Relaxed structures from a DFT study of interstitial C at the coincidence interface of RuAl(110) with Ti(0001)

They can include metastable forms and reference structures, such as a clean host or a free molecule. Learned potentials proposed many of the starting structures, and made any amorphous part.

A periodic cell (Al60CRu60Ti72), relaxed in r2SCAN with the first 38 atoms held:
193
Lattice="8.9482 4.2182 0 -2.9827 12.6547 0 -0.1492 -0.9537 22.2344" pbc="T T T"
Ti 2.856 1.254 19.24
Ti 2.778 13.701 19.25
Ti -0.05 1.439 19.283
Ti -1.22 3.969 19.327
Ti 4.975 8.47 19.323
Ti 6.72 10.925 19.283
Ti 3.974 11.203 19.319
Ti 5.659 13.474 19.33
Ti 6.041 5.853 19.366
Ti 3.259 6.085 19.406
Ti 0.498 6.358 19.377
Ti 2.273 8.807 19.404
Ti -0.477 9.043 19.405
Ti 7.348 3.346 19.546
Ti 4.458 3.516 19.536
Ti 1.592 3.727 19.467
Ti 1.17 11.446 19.471
Ti -1.696 11.624 19.53
Ru 5.856 7.551 21.419
Ru 5.816 11.782 21.43
Ru -0.094 3.385 21.458
Ru 2.894 3.369 21.535
Ru -0.136 7.584 21.454
Ru 2.866 7.565 21.456
Ru -0.166 11.747 21.544
Ru 2.815 11.728 21.479
Ru -0.139 -0.886 21.566
Ru 5.859 3.344 21.566
Al 1.38 1.241 21.705
Al 4.337 1.221 21.696
Al -1.605 5.46 21.748
Al 4.301 13.88 21.736
Al 4.407 5.44 21.793
Al 7.379 5.45 21.752
Al 1.424 5.458 21.792
Al -1.681 9.682 21.786
Al 1.304 9.677 21.804
Al 4.324 9.673 21.759
Ru 0.04 2.195 1.518
Ru 3.008 2.185 1.502
Al 1.527 4.298 1.507
Al 4.509 4.292 1.532
Al 7.482 4.293 1.541
Ru 0.027 6.406 1.536
Ru 6.014 6.411 1.543
Al -1.481 8.51 1.494
Al 1.515 8.513 1.502
Al 4.507 8.517 1.491
Al 7.495 8.519 1.487
Ru 5.99 10.621 1.529
Al -1.477 12.731 1.535
Al 1.507 12.726 1.512
Al 4.485 12.724 1.491
Ru 2.993 14.829 1.513
Ru 5.964 14.83 1.54
Ru 3.027 6.406 1.556
Ru 0.002 10.617 1.562
Ru 3.003 10.62 1.551
Ru 0.023 0.073 3.628
Al 1.525 2.185 3.641
Al 4.497 2.183 3.641
Ru 0.034 4.297 3.608
Ru 3.015 4.294 3.619
Ru 5.995 4.291 3.627
Ru 0.024 8.511 3.612
Ru 3.014 8.515 3.613
Ru 5.999 8.518 3.604
Ru 0.023 12.727 3.62
Ru 3.005 12.728 3.614
Ru 5.988 12.726 3.611
Al -1.463 6.405 3.657
Al 1.521 6.406 3.655
Al 4.517 6.406 3.659
Al 7.496 6.405 3.651
Al -1.479 10.618 3.67
Al 1.513 10.619 3.673
Al 4.504 10.621 3.665
Al 4.491 14.836 3.656
Ru 0.031 2.189 5.745
Ru 3.013 2.186 5.743
Al 1.535 4.296 5.713
Al 4.51 4.296 5.728
Al 7.48 4.294 5.736
Ru 3.021 6.41 5.745
Al -1.456 8.515 5.725
Al 1.521 8.52 5.72
Al 4.514 8.52 5.718
Al 7.495 8.518 5.7
Al -1.476 12.73 5.724
Al 1.51 12.729 5.711
Al 4.503 12.732 5.713
Ru 0.035 6.407 5.753
Ru 6.002 6.409 5.751
Ru 0.021 10.62 5.772
Ru 3.015 10.622 5.77
Ru 6.002 10.63 5.766
Ru 3.008 14.84 5.753
Ru 5.989 14.838 5.766
Al 1.519 2.171 7.824
Al 4.493 2.184 7.842
Ru 0.047 4.3 7.82
Ru 3.032 4.301 7.85
Al 1.54 6.408 7.834
Al 4.525 6.408 7.843
Al 7.496 6.399 7.844
Ru 3.028 8.507 7.846
Ru 6.035 8.521 7.824
Ru 0.009 12.72 7.835
Ru 2.998 12.729 7.817
Ru 5.996 12.733 7.84
Ru 0.012 0.062 7.863
Ru 5.992 4.291 7.875
Al -1.438 6.415 7.878
Ru 0.042 8.511 7.867
Al -1.47 10.614 7.89
Al 1.52 10.617 7.883
Al 4.515 10.62 7.878
Al 4.495 14.836 7.867
Al 1.538 4.179 9.808
Al 4.584 8.537 9.822
Al 7.575 8.523 9.849
Al 1.475 12.745 9.821
Al 4.455 12.739 9.816
Al 4.504 4.314 9.919
Al 7.457 4.282 9.915
Al -1.467 8.529 9.875
Al 1.575 8.564 9.892
Al -1.516 12.728 9.868
Ru 2.995 2.162 10.05
Ru 0.025 2.172 10.054
Ru 6.02 6.443 10.063
Ru 0.124 6.462 10.116
Ru 3.038 6.473 10.059
Ru 2.973 14.818 10.075
Ru 6.034 10.611 10.158
Ru 0.021 10.65 10.188
Ru 3.022 10.655 10.16
Ru 5.963 14.799 10.157
C 1.621 5.601 11.207
Ti 4.386 2.042 12.072
Ti 1.499 2.124 12.1
Ti 7.546 6.56 12.075
Ti 4.659 6.749 12.118
Ti 4.278 14.481 12.14
Ti 6.326 9.142 12.224
Ti 3.598 9.421 12.216
Ti 5.389 11.856 12.226
Ti 2.617 12.126 12.23
Ti -0.161 12.347 12.245
Ti -0.054 -0.128 12.334
Ti 3.005 4.498 12.326
Ti -0.866 7.241 12.31
Ti 0.895 9.773 12.298
Ti -1.855 10 12.3
Ti 5.989 4.299 12.383
Ti 0.23 4.634 12.366
Ti 1.863 7.131 12.526
Ti 2.886 1.279 14.518
Ti 0.018 1.518 14.527
Ti 5.531 13.451 14.535
Ti 2.73 13.729 14.505
Ti 7.388 3.367 14.637
Ti 4.506 3.592 14.634
Ti -1.187 4.013 14.616
Ti 6.154 5.957 14.555
Ti 3.365 6.12 14.623
Ti 4.942 8.444 14.575
Ti -0.58 8.922 14.58
Ti 6.644 10.823 14.589
Ti 3.88 11.086 14.56
Ti 1.058 11.355 14.621
Ti -1.704 11.598 14.623
Ti 1.679 3.795 14.661
Ti 0.479 6.331 14.692
Ti 2.204 8.793 14.694
Ti 4.328 1.964 16.977
Ti 1.46 2.173 16.994
Ti 7.577 6.606 16.996
Ti 4.791 6.865 17.019
Ti -0.797 7.391 17.027
Ti 6.463 9.25 17.016
Ti 3.684 9.521 17.022
Ti -1.918 9.952 17.035
Ti 5.323 11.858 16.983
Ti 2.508 12.054 17.007
Ti 4.2 14.397 17.003
Ti -0.139 -0.192 17.095
Ti 5.969 4.254 17.116
Ti 3.143 4.494 17.12
Ti 0.327 4.749 17.097
Ti 2.006 7.127 17.076
Ti 0.869 9.746 17.053
Ti -0.299 12.261 17.07

A periodic cell (Al60CRu60Ti72), relaxed in r2SCAN with the first 38 atoms held:
193
Lattice="8.9482 4.2182 0 -2.9827 12.6547 0 -0.1492 -0.9537 22.2344" pbc="T T T"
Ti 2.856 1.254 19.24
Ti 2.778 13.701 19.25
Ti -0.05 1.439 19.283
Ti -1.22 3.969 19.327
Ti 4.975 8.47 19.323
Ti 6.72 10.925 19.283
Ti 3.974 11.203 19.319
Ti 5.659 13.474 19.33
Ti 6.041 5.853 19.366
Ti 3.259 6.085 19.406
Ti 0.498 6.358 19.377
Ti 2.273 8.807 19.404
Ti -0.477 9.043 19.405
Ti 7.348 3.346 19.546
Ti 4.458 3.516 19.536
Ti 1.592 3.727 19.467
Ti 1.17 11.446 19.471
Ti -1.696 11.624 19.53
Ru 5.856 7.551 21.419
Ru 5.816 11.782 21.43
Ru -0.094 3.385 21.458
Ru 2.894 3.369 21.535
Ru -0.136 7.584 21.454
Ru 2.866 7.565 21.456
Ru -0.166 11.747 21.544
Ru 2.815 11.728 21.479
Ru -0.139 -0.886 21.566
Ru 5.859 3.344 21.566
Al 1.38 1.241 21.705
Al 4.337 1.221 21.696
Al -1.605 5.46 21.748
Al 4.301 13.88 21.736
Al 4.407 5.44 21.793
Al 7.379 5.45 21.752
Al 1.424 5.458 21.792
Al -1.681 9.682 21.786
Al 1.304 9.677 21.804
Al 4.324 9.673 21.759
Ru 0.046 2.21 1.518
Ru 3.015 2.199 1.503
Al 1.535 4.312 1.509
Al 4.514 4.306 1.534
Al 7.486 4.307 1.542
Ru 0.035 6.42 1.535
Ru 6.02 6.425 1.543
Al -1.473 8.524 1.495
Al 1.521 8.527 1.5
Al 4.517 8.53 1.49
Al 7.504 8.532 1.487
Ru 3.009 10.635 1.549
Ru 5.997 10.637 1.527
Al -1.47 12.746 1.534
Al 1.514 12.74 1.512
Al 4.492 12.739 1.49
Ru 2.998 14.844 1.514
Ru 5.97 14.846 1.54
Ru 3.033 6.421 1.555
Ru 0.008 10.634 1.563
Ru 0.035 0.102 3.625
Al 1.538 2.213 3.642
Al 4.511 2.21 3.645
Ru 0.049 4.324 3.611
Ru 3.027 4.32 3.624
Ru 6.004 4.318 3.63
Al -1.449 6.432 3.65
Ru 0.037 8.54 3.613
Ru 3.026 8.542 3.607
Ru 6.016 8.544 3.603
Ru 0.037 12.757 3.62
Ru 3.022 12.755 3.616
Ru 6 12.755 3.611
Al 1.538 6.434 3.655
Al 4.528 6.434 3.659
Al 7.509 6.433 3.652
Al -1.467 10.647 3.672
Al 1.528 10.648 3.67
Al 4.516 10.648 3.658
Al 4.501 14.865 3.658
Ru 0.052 2.227 5.745
Ru 3.029 2.227 5.749
Al 1.549 4.337 5.727
Al 4.52 4.335 5.741
Al 7.492 4.334 5.734
Ru 0.058 6.45 5.744
Ru 6.018 6.448 5.75
Al -1.447 8.559 5.719
Al 1.548 8.56 5.718
Al 4.532 8.557 5.699
Al 7.525 8.554 5.708
Al -1.456 12.768 5.718
Al 1.535 12.771 5.713
Al 4.532 12.772 5.725
Ru 3.041 6.448 5.751
Ru 0.047 10.66 5.769
Ru 3.037 10.669 5.766
Ru 6.02 10.663 5.752
Ru 3.027 14.879 5.758
Ru 6.004 14.879 5.768
Ru 0.034 0.116 7.849
Al 1.536 2.237 7.838
Ru 0.078 4.355 7.848
Al 7.516 6.442 7.83
Al -1.417 6.461 7.83
Al 1.576 6.463 7.839
Ru 0.069 8.561 7.846
Ru 3.077 8.575 7.825
Ru 6.045 8.568 7.815
Ru 0.035 12.778 7.823
Ru 3.031 12.782 7.828
Al 4.519 2.235 7.853
Ru 3.041 4.346 7.879
Ru 6.008 4.335 7.877
Al 4.542 6.453 7.851
Al -1.443 10.671 7.884
Al 1.55 10.673 7.878
Al 4.551 10.685 7.875
Ru 6.033 12.78 7.867
Al 4.52 14.884 7.879
Al 7.542 8.471 9.812
Al 1.626 8.614 9.829
Al 4.634 8.59 9.84
Al -1.482 12.802 9.838
Al 1.499 12.809 9.812
Al 7.476 4.345 9.899
Al 1.562 4.387 9.918
Al 4.516 4.35 9.931
Al -1.383 8.639 9.891
Al 4.501 12.803 9.852
Ru 0.103 6.547 10.04
Ru 0.055 2.234 10.051
Ru 3.005 2.236 10.056
Ru 3.08 6.521 10.078
Ru 6.036 6.459 10.065
Ru 6.131 10.744 10.118
Ru 3.005 14.859 10.114
Ru 0.067 10.736 10.18
Ru 3.073 10.68 10.155
Ru 6.002 14.902 10.181
C -1.301 5.7 11.2
Ti 4.371 1.998 12.095
Ti 1.482 2.181 12.062
Ti 7.541 6.462 12.102
Ti 4.636 6.699 12.094
Ti 1.768 6.901 12.15
Ti 3.472 9.303 12.213
Ti 0.771 9.614 12.247
Ti 2.538 12.052 12.213
Ti -0.232 12.294 12.241
Ti 4.224 14.404 12.228
Ti -0.049 -0.157 12.284
Ti 0.098 4.632 12.328
Ti -1.944 9.967 12.31
Ti 5.229 11.669 12.287
Ti 5.978 4.247 12.368
Ti 3.073 4.452 12.389
Ti 6.274 8.978 12.375
Ti -1.007 7.272 12.484
Ti 2.847 1.254 14.507
Ti 0.014 1.463 14.525
Ti 6.095 5.918 14.548
Ti 5.505 13.357 14.544
Ti 2.675 13.651 14.511
Ti 7.367 3.348 14.62
Ti 4.51 3.551 14.647
Ti 1.638 3.763 14.636
Ti 3.286 6.126 14.578
Ti 0.501 6.297 14.616
Ti 4.895 8.414 14.647
Ti 2.097 8.626 14.592
Ti 3.786 11.017 14.574
Ti 1.029 11.282 14.593
Ti -1.779 11.552 14.647
Ti 7.757 8.187 14.656
Ti -0.64 8.97 14.663
Ti 6.57 10.747 14.657
Ti 4.307 1.946 16.981
Ti 1.446 2.158 16.985
Ti 7.557 6.579 16.997
Ti 4.767 6.829 17.016
Ti 1.982 7.107 17.043
Ti -0.805 7.36 17.029
Ti 3.639 9.484 17.007
Ti -1.945 9.929 17.044
Ti 5.299 11.829 16.989
Ti 2.486 12.044 17.016
Ti 4.189 14.382 17.006
Ti -0.152 -0.204 17.098
Ti 5.96 4.233 17.117
Ti 3.13 4.478 17.121
Ti 0.319 4.742 17.086
Ti 6.437 9.218 17.055
Ti 0.871 9.729 17.051
Ti -0.313 12.237 17.056

A periodic cell (Al60CRu60Ti72), relaxed in r2SCAN with the first 38 atoms held:
193
Lattice="8.9482 4.2182 0 -2.9827 12.6547 0 -0.1492 -0.9537 22.2344" pbc="T T T"
Ti 2.856 1.254 19.24
Ti 2.778 13.701 19.25
Ti -0.05 1.439 19.283
Ti -1.22 3.969 19.327
Ti 4.975 8.47 19.323
Ti 6.72 10.925 19.283
Ti 3.974 11.203 19.319
Ti 5.659 13.474 19.33
Ti 6.041 5.853 19.366
Ti 3.259 6.085 19.406
Ti 0.498 6.358 19.377
Ti 2.273 8.807 19.404
Ti -0.477 9.043 19.405
Ti 7.348 3.346 19.546
Ti 4.458 3.516 19.536
Ti 1.592 3.727 19.467
Ti 1.17 11.446 19.471
Ti -1.696 11.624 19.53
Ru 5.856 7.551 21.419
Ru 5.816 11.782 21.43
Ru -0.094 3.385 21.458
Ru 2.894 3.369 21.535
Ru -0.136 7.584 21.454
Ru 2.866 7.565 21.456
Ru -0.166 11.747 21.544
Ru 2.815 11.728 21.479
Ru -0.139 -0.886 21.566
Ru 5.859 3.344 21.566
Al 1.38 1.241 21.705
Al 4.337 1.221 21.696
Al -1.605 5.46 21.748
Al 4.301 13.88 21.736
Al 4.407 5.44 21.793
Al 7.379 5.45 21.752
Al 1.424 5.458 21.792
Al -1.681 9.682 21.786
Al 1.304 9.677 21.804
Al 4.324 9.673 21.759
Ru 0.034 2.184 1.518
Ru 3.002 2.173 1.502
Al 1.519 4.288 1.507
Al 4.502 4.281 1.53
Al 7.477 4.281 1.539
Ru 0.022 6.392 1.538
Ru 6.009 6.399 1.544
Al -1.487 8.498 1.494
Al 1.509 8.503 1.501
Al 4.503 8.505 1.493
Al 7.487 8.508 1.487
Ru 5.985 10.608 1.531
Al -1.482 12.72 1.534
Al 1.5 12.716 1.512
Al 4.479 12.713 1.49
Ru 2.987 14.817 1.512
Ru 5.96 14.818 1.538
Ru 3.02 6.395 1.558
Ru -0.002 10.604 1.561
Ru 2.998 10.607 1.551
Ru 0.015 0.051 3.623
Al 1.512 2.164 3.64
Al 4.485 2.161 3.639
Ru 0.018 4.277 3.61
Ru 3.002 4.273 3.617
Ru 5.984 4.27 3.622
Ru 0.014 8.488 3.612
Ru 3.003 8.492 3.613
Ru 5.989 8.497 3.61
Ru 0.012 12.704 3.621
Ru 2.994 12.704 3.612
Ru 5.974 12.705 3.608
Al -1.473 6.383 3.663
Al 1.508 6.384 3.663
Al 4.502 6.384 3.661
Al 7.488 6.383 3.651
Al -1.488 10.594 3.668
Al 1.502 10.595 3.671
Al 4.491 10.597 3.668
Al 4.479 14.814 3.651
Ru 0.015 2.159 5.749
Ru 2.991 2.156 5.742
Al 1.508 4.269 5.706
Al 4.495 4.264 5.717
Al 7.472 4.263 5.721
Ru 5.987 6.378 5.745
Al -1.478 8.484 5.714
Al 1.511 8.485 5.725
Al 4.495 8.489 5.719
Al 7.48 8.489 5.72
Al -1.49 12.699 5.723
Al 1.492 12.698 5.714
Al 4.481 12.697 5.709
Ru 2.993 14.807 5.745
Ru 0.02 6.382 5.77
Ru 3.001 6.377 5.755
Ru 0.008 10.587 5.77
Ru 2.992 10.588 5.773
Ru 5.985 10.593 5.771
Ru 5.973 14.805 5.759
Al 1.498 2.139 7.838
Al 4.474 2.127 7.82
Ru 0.044 4.263 7.834
Ru 2.998 4.26 7.826
Ru 5.989 4.252 7.844
Al 4.501 6.362 7.835
Al 7.477 6.364 7.844
Ru 0.012 8.476 7.85
Ru 5.995 8.464 7.847
Ru -0.017 12.675 7.841
Ru 2.974 12.679 7.823
Ru 5.969 12.689 7.826
Ru -0.005 0.026 7.859
Al -1.467 6.361 7.885
Al 1.522 6.375 7.884
Ru 3.005 8.468 7.859
Al -1.494 10.574 7.881
Al 1.494 10.572 7.892
Al 4.49 10.573 7.88
Al 4.473 14.791 7.854
Al 4.484 4.106 9.795
Al -1.514 8.467 9.842
Al 7.539 8.477 9.834
Al 1.433 12.688 9.832
Al 4.438 12.687 9.817
Al 7.45 4.246 9.907
Al 1.564 4.254 9.867
Al 1.517 8.488 9.879
Al 4.545 8.494 9.874
Al -1.54 12.675 9.881
Ru 2.96 2.113 10.045
Ru 0.009 2.159 10.054
Ru 3.076 6.411 10.117
Ru 5.975 6.399 10.07
Ru 2.96 14.748 10.058
Ru 5.935 14.757 10.119
Ru 0.053 6.355 10.175
Ru -0.021 10.567 10.196
Ru 2.987 10.602 10.169
Ru 5.985 10.585 10.159
C 4.549 5.497 11.206
Ti 4.396 1.998 12.101
Ti 1.506 2.207 12.065
Ti 7.555 6.605 12.097
Ti 4.291 14.533 12.106
Ti 6.419 9.244 12.215
Ti -1.816 10.067 12.231
Ti 5.437 11.928 12.247
Ti 2.67 12.175 12.21
Ti 5.915 4.355 12.309
Ti 0.239 4.756 12.268
Ti 1.963 7.041 12.306
Ti -0.763 7.376 12.284
Ti 3.682 9.538 12.255
Ti 0.967 9.787 12.329
Ti -0.152 12.364 12.272
Ti -0.05 -0.078 12.361
Ti 3.137 4.506 12.351
Ti 4.733 6.984 12.551
Ti 2.881 1.321 14.511
Ti 0.07 1.566 14.532
Ti 5.571 13.528 14.528
Ti 2.763 13.74 14.509
Ti 7.366 3.403 14.617
Ti 1.685 3.825 14.615
Ti -1.171 4.039 14.569
Ti 6.23 5.933 14.612
Ti 0.544 6.405 14.63
Ti 2.263 8.705 14.606
Ti -0.578 9.004 14.581
Ti 6.722 10.879 14.585
Ti 3.876 11.145 14.581
Ti 1.123 11.399 14.601
Ti -1.681 11.607 14.627
Ti 4.541 3.625 14.652
Ti 3.309 6.136 14.696
Ti 5.043 8.623 14.698
Ti 4.337 1.975 16.979
Ti 1.475 2.196 16.997
Ti 7.595 6.638 17.003
Ti 4.806 6.877 17.047
Ti -0.779 7.418 17.028
Ti 6.502 9.289 17.038
Ti 3.671 9.537 17.025
Ti 0.894 9.762 17.039
Ti -1.912 9.967 17.036
Ti 5.337 11.865 16.968
Ti 2.516 12.08 17.023
Ti 4.212 14.413 16.997
Ti -0.134 -0.174 17.089
Ti 5.979 4.267 17.114
Ti 3.149 4.5 17.126
Ti 0.347 4.776 17.068
Ti 2.011 7.156 17.074
Ti -0.293 12.27 17.063

A periodic cell (Al60CRu60Ti72), relaxed in r2SCAN with the first 38 atoms held:
193
Lattice="8.9482 4.2182 0 -2.9827 12.6547 0 -0.1492 -0.9537 22.2344" pbc="T T T"
Ti 2.856 1.254 19.24
Ti 2.778 13.701 19.25
Ti -0.05 1.439 19.283
Ti -1.22 3.969 19.327
Ti 4.975 8.47 19.323
Ti 6.72 10.925 19.283
Ti 3.974 11.203 19.319
Ti 5.659 13.474 19.33
Ti 6.041 5.853 19.366
Ti 3.259 6.085 19.406
Ti 0.498 6.358 19.377
Ti 2.273 8.807 19.404
Ti -0.477 9.043 19.405
Ti 7.348 3.346 19.546
Ti 4.458 3.516 19.536
Ti 1.592 3.727 19.467
Ti 1.17 11.446 19.471
Ti -1.696 11.624 19.53
Ru 5.856 7.551 21.419
Ru 5.816 11.782 21.43
Ru -0.094 3.385 21.458
Ru 2.894 3.369 21.535
Ru -0.136 7.584 21.454
Ru 2.866 7.565 21.456
Ru -0.166 11.747 21.544
Ru 2.815 11.728 21.479
Ru -0.139 -0.886 21.566
Ru 5.859 3.344 21.566
Al 1.38 1.241 21.705
Al 4.337 1.221 21.696
Al -1.605 5.46 21.748
Al 4.301 13.88 21.736
Al 4.407 5.44 21.793
Al 7.379 5.45 21.752
Al 1.424 5.458 21.792
Al -1.681 9.682 21.786
Al 1.304 9.677 21.804
Al 4.324 9.673 21.759
Ru 0.031 2.185 1.522
Ru 2.998 2.175 1.505
Al 1.517 4.289 1.509
Al 4.498 4.282 1.536
Al 7.471 4.284 1.544
Ru 0.018 6.393 1.538
Ru 6.005 6.4 1.546
Al -1.494 8.501 1.492
Al 1.501 8.504 1.496
Al 4.5 8.507 1.487
Al 7.485 8.509 1.487
Ru 2.992 10.609 1.55
Ru 5.981 10.61 1.53
Al -1.488 12.722 1.539
Al 1.495 12.718 1.515
Al 4.47 12.717 1.489
Ru 2.982 14.822 1.514
Ru 5.954 14.822 1.54
Ru 3.017 6.394 1.56
Ru -0.008 10.608 1.561
Ru 0.004 0.057 3.632
Al 1.504 2.166 3.649
Al 4.478 2.165 3.647
Ru 0.014 4.278 3.613
Ru 2.995 4.275 3.626
Ru 5.974 4.276 3.634
Ru -0.001 8.491 3.605
Ru 2.992 8.494 3.601
Ru 5.981 8.498 3.604
Ru 0.003 12.708 3.627
Ru 2.982 12.707 3.617
Ru 5.957 12.708 3.607
Al -1.485 6.385 3.66
Al 1.499 6.385 3.664
Al 4.496 6.386 3.667
Al 7.476 6.386 3.66
Al -1.501 10.599 3.669
Al 1.49 10.598 3.668
Al 4.48 10.6 3.662
Al 4.466 14.819 3.657
Al 1.504 4.271 5.724
Al 4.482 4.269 5.741
Al 7.458 4.268 5.745
Al -1.514 8.487 5.695
Al 1.496 8.488 5.697
Al 4.477 8.488 5.697
Al 7.469 8.491 5.709
Al -1.504 12.705 5.735
Al 1.484 12.704 5.727
Al 4.461 12.704 5.721
Ru 0.002 2.163 5.759
Ru 2.983 2.161 5.754
Ru 0 6.382 5.765
Ru 2.99 6.381 5.756
Ru 5.974 6.381 5.762
Ru -0.008 10.594 5.768
Ru 2.979 10.593 5.762
Ru 5.962 10.594 5.766
Ru 2.978 14.812 5.76
Ru 5.956 14.812 5.763
Al 1.492 2.155 7.846
Al 4.467 2.153 7.844
Ru 0.012 4.263 7.84
Ru -0.036 8.477 7.795
Ru 2.982 8.481 7.809
Ru 5.968 8.482 7.814
Ru 5.947 12.69 7.839
Ru -0.016 0.04 7.884
Ru 2.997 4.281 7.866
Ru 5.973 4.267 7.885
Al -1.502 6.361 7.888
Al 1.491 6.366 7.867
Al 4.484 6.375 7.871
Al 7.457 6.37 7.869
Al -1.521 10.589 7.877
Al 1.474 10.578 7.884
Al 4.463 10.588 7.89
Ru -0.03 12.691 7.853
Ru 2.952 12.673 7.852
Al 4.456 14.799 7.86
Al 1.372 8.409 9.763
Al -1.522 8.456 9.844
Al 4.549 8.524 9.841
Al 7.486 8.452 9.82
Al 1.436 12.685 9.846
Al 4.393 12.679 9.828
Al 1.553 4.26 9.87
Al 4.483 4.277 9.899
Al 7.448 4.258 9.939
Al -1.532 12.688 9.908
Ru 2.974 2.149 10.051
Ru 0.018 2.167 10.076
Ru 2.998 6.44 10.073
Ru 5.97 6.415 10.137
Ru 2.949 14.789 10.065
Ru 5.92 14.753 10.117
Ru -0.016 6.292 10.189
Ru 2.931 10.503 10.155
Ru -0.04 10.572 10.158
Ru 5.949 10.596 10.204
C 2.888 8.451 11.192
Ti 4.422 2.063 12.063
Ti 1.533 2.202 12.087
Ti 7.561 6.581 12.102
Ti 1.163 9.741 12.136
Ti 4.332 14.557 12.111
Ti 4.608 6.986 12.171
Ti -1.709 10.128 12.166
Ti 5.555 12.051 12.198
Ti 2.755 12.211 12.209
Ti 3.145 4.557 12.349
Ti 0.249 4.721 12.265
Ti 1.852 6.999 12.296
Ti -0.774 7.359 12.312
Ti 6.488 9.196 12.253
Ti -0.082 12.368 12.3
Ti -0.029 -0.071 12.37
Ti 5.966 4.362 12.377
Ti 3.926 9.66 12.512
Ti 2.945 1.336 14.508
Ti 0.087 1.561 14.543
Ti -0.48 9.062 14.504
Ti 1.213 11.331 14.534
Ti 5.669 13.557 14.521
Ti 2.768 13.777 14.495
Ti 7.411 3.448 14.647
Ti 1.722 3.859 14.612
Ti -1.071 4.074 14.629
Ti 6.177 5.986 14.562
Ti 3.401 6.205 14.6
Ti 6.674 10.87 14.582
Ti 3.977 11.284 14.638
Ti -1.655 11.643 14.641
Ti 4.555 3.621 14.658
Ti 0.568 6.373 14.667
Ti 5.126 8.495 14.698
Ti 2.258 8.727 14.714
Ti 4.352 1.985 16.99
Ti 1.486 2.197 16.978
Ti 7.589 6.629 16.98
Ti 4.812 6.866 17.034
Ti -0.763 7.426 16.997
Ti 6.522 9.29 17.041
Ti 3.706 9.544 17.023
Ti 0.895 9.761 17.01
Ti -1.893 9.972 17.029
Ti 5.359 11.882 16.998
Ti 2.515 12.072 17.017
Ti 4.224 14.4 16.97
Ti -0.112 -0.176 17.097
Ti 5.991 4.266 17.124
Ti 3.165 4.511 17.12
Ti 0.361 4.766 17.091
Ti 2.038 7.143 17.066
Ti -0.268 12.271 17.061
